Relaxed crystal structures

AgNiF3 (Cmmm), relaxed in r2SCAN+U:
{"group": "Cmmm", "cell": {"a": 6.644, "b": 12.109, "c": 3.013}, "sites": [["Ag", "4f", 0.25, 0.25, 0.5], ["Ni", "2a", 0, 0, 0], ["Ni", "2c", 0.5, 0, 0.5], ["F", "4i", 0, 0.1629, 0], ["F", "4i", 0, 0.3899, 0], ["F", "4h", 0.2, 0, 0.5]]}

AgNiF3 (Pmn21), relaxed in r2SCAN+U:
{"group": "Pmn2_1", "cell": {"a": 3.066, "b": 8.045, "c": 5.126}, "sites": [["Ag", "2a", 0, 0.4716, 0.65], ["Ni", "2a", 0, 0.1321, 0.0143], ["F", "2a", 0, 0.313, 0.276], ["F", "2a", 0, 0.7429, 0.3402], ["F", "2a", 0, 0.9825, 0.6956]]}

AgNiF3 (C2/m), relaxed in r2SCAN+U:
{"group": "C2/m", "cell": {"a": 12.286, "b": 3.06, "c": 6.942, "beta": 93.5}, "sites": [["Ag", "4i", 0.0993, 0, 0.3958], ["Ni", "4i", 0.3154, 0, 0.1614], ["F", "4i", 0.4573, 0, 0.2961], ["F", "4i", 0.768, 0, 0.3273], ["F", "4i", 0.1617, 0, 0.026]]}

AgNiF3 (C2/m), relaxed in r2SCAN+U:
{"group": "C2/m", "cell": {"a": 7.317, "b": 12.469, "c": 3.008, "beta": 111.84}, "sites": [["Ag", "4f", 0.25, 0.25, 0.5], ["Ni", "2a", 0, 0, 0], ["Ni", "2b", 0.5, 0, 0], ["F", "4g", 0, 0.1579, 0], ["F", "4h", 0.5, 0.1068, 0.5], ["F", "4i", 0.2, 0, 0.6875]]}

AgNiF3 (Imm2), relaxed in r2SCAN+U:
{"group": "Imm2", "cell": {"a": 3.019, "b": 12.315, "c": 6.784}, "sites": [["Ag", "4d", 0, 0.2339, 0], ["Ni", "2a", 0, 0, 0.2589], ["Ni", "2b", 0, 0.5, 0.2555], ["F", "2a", 0, 0, 0.5569], ["F", "2a", 0, 0, 0.9575], ["F", "4d", 0, 0.341, 0.2654], ["F", "4d", 0, 0.3917, 0.7546]]}

NaNiF3 (Cmcm), relaxed in r2SCAN+U:
{"group": "Cmcm", "cell": {"a": 3.007, "b": 9.965, "c": 7.354}, "sites": [["Na", "4c", 0, 0.2534, 0.25], ["Ni", "4a", 0, 0, 0], ["F", "4c", 0, 0.9234, 0.25], ["F", "8f", 0, 0.6293, 0.0585]]}
